Relaxed structures: Fm-3m Ag(100) on P-6m2 InSe(0001)

5 cells of Ag(100) on 3 of InSe(0001), with [001] along [11-20]; the film is strained by +2.5% and −1.4% in the plane and −0.6% along its normal. The learned potential PET-MAD placed the film on the substrate, for up to three pairs of terminations. DFT then relaxed up to 6 Å on each side of the interface, with the rest of the substrate held and the rest of the film rigid, and the same atoms of each slab alone.

The interface (Ag30In24Se24), relaxed in r2SCAN+rVV10:
78
Lattice="4.026 0 0 -2.013 10.4598 0 0 0 57.6" pbc="T T F"
Se 0.005 0.007 7.121
Se 2.018 3.493 7.121
Se 0.005 6.98 7.121
In 0.005 2.331 8.393
In 2.018 5.817 8.393
In 0.005 9.304 8.393
In 0 2.324 11.182
In 2.013 5.811 11.182
In 0 9.298 11.182
Se 0 0 12.45
Se 2.013 3.487 12.45
Se 0 6.973 12.45
Se 2.013 1.162 15.571
Se 0 4.649 15.571
Se 2.013 8.135 15.571
In 0 0 16.84
In 2.013 3.487 16.84
In 0 6.973 16.84
In 0 0 19.627
In 2.013 3.487 19.627
In 0 6.973 19.627
Se 2.013 1.162 20.895
Se 0 4.649 20.895
Se 2.013 8.135 20.895
Se 0 0 24.017
Se 2.013 3.487 24.017
Se 0 6.973 24.017
In 0 2.324 25.285
In 2.013 5.811 25.285
In 0 9.298 25.285
In 0 2.324 28.073
In 2.013 5.811 28.073
In 0 9.298 28.073
Se 0 0 29.34
Se 2.013 3.487 29.34
Se 0 6.973 29.34
Se 2.013 1.162 32.462
Se 0 4.649 32.462
Se 2.013 8.135 32.462
In 0.003 -0.001 33.718
In 2.012 3.489 33.723
In 0 6.973 33.724
In 2.027 3.471 36.516
In 0.004 6.946 36.518
In 1.999 10.437 36.508
Se 2.015 1.142 37.831
Se 2.014 8.118 37.843
Se 0.002 4.627 37.86
Ag 3.029 1.379 40.428
Ag 1.007 3.465 40.426
Ag -1.01 5.56 40.423
Ag 1.009 7.651 40.428
Ag -0.994 9.741 40.421
Ag 0.994 1.376 42.416
Ag 3.012 3.462 42.419
Ag 1.023 5.566 42.416
Ag -0.983 7.646 42.416
Ag 1.013 9.744 42.416
Ag 3.02 1.376 44.434
Ag 1.008 3.471 44.431
Ag -0.997 5.554 44.432
Ag 1.019 7.65 44.433
Ag -1 9.742 44.429
Ag 1.013 1.374 46.466
Ag 3.026 3.466 46.466
Ag 1.013 5.558 46.466
Ag -1 7.65 46.466
Ag 1.013 9.742 46.466
Ag 3.023 1.372 48.502
Ag 1.01 3.464 48.502
Ag -1.003 5.556 48.502
Ag 1.01 7.648 48.502
Ag -1.003 9.74 48.502
Ag 1.009 1.374 50.495
Ag 3.022 3.466 50.495
Ag 1.009 5.558 50.495
Ag -1.004 7.65 50.495
Ag 1.009 9.742 50.495

The strained slab of Fm-3m Ag(100) alone (Ag30), relaxed in r2SCAN+rVV10:
30
Lattice="4.026 0 0 -2.013 10.4598 0 0 0 24" pbc="T T F"
Ag 3.026 1.375 6.976
Ag 1.013 3.467 6.976
Ag -1 5.559 6.976
Ag 1.013 7.651 6.976
Ag -1 9.742 6.976
Ag 1.014 1.374 8.964
Ag 3.027 3.466 8.964
Ag 1.014 5.558 8.964
Ag -0.999 7.65 8.964
Ag 1.014 9.742 8.964
Ag 3.027 1.374 10.973
Ag 1.014 3.466 10.973
Ag -0.999 5.558 10.973
Ag 1.014 7.65 10.973
Ag -0.999 9.742 10.973
Ag 1.015 1.374 13.012
Ag 3.028 3.466 13.012
Ag 1.015 5.558 13.012
Ag -0.998 7.65 13.012
Ag 1.015 9.742 13.012
Ag 3.026 1.371 15.048
Ag 1.012 3.463 15.048
Ag -1 5.555 15.048
Ag 1.012 7.647 15.048
Ag -1 9.739 15.048
Ag 1.011 1.373 17.042
Ag 3.024 3.465 17.042
Ag 1.011 5.557 17.042
Ag -1.002 7.649 17.042
Ag 1.011 9.741 17.042
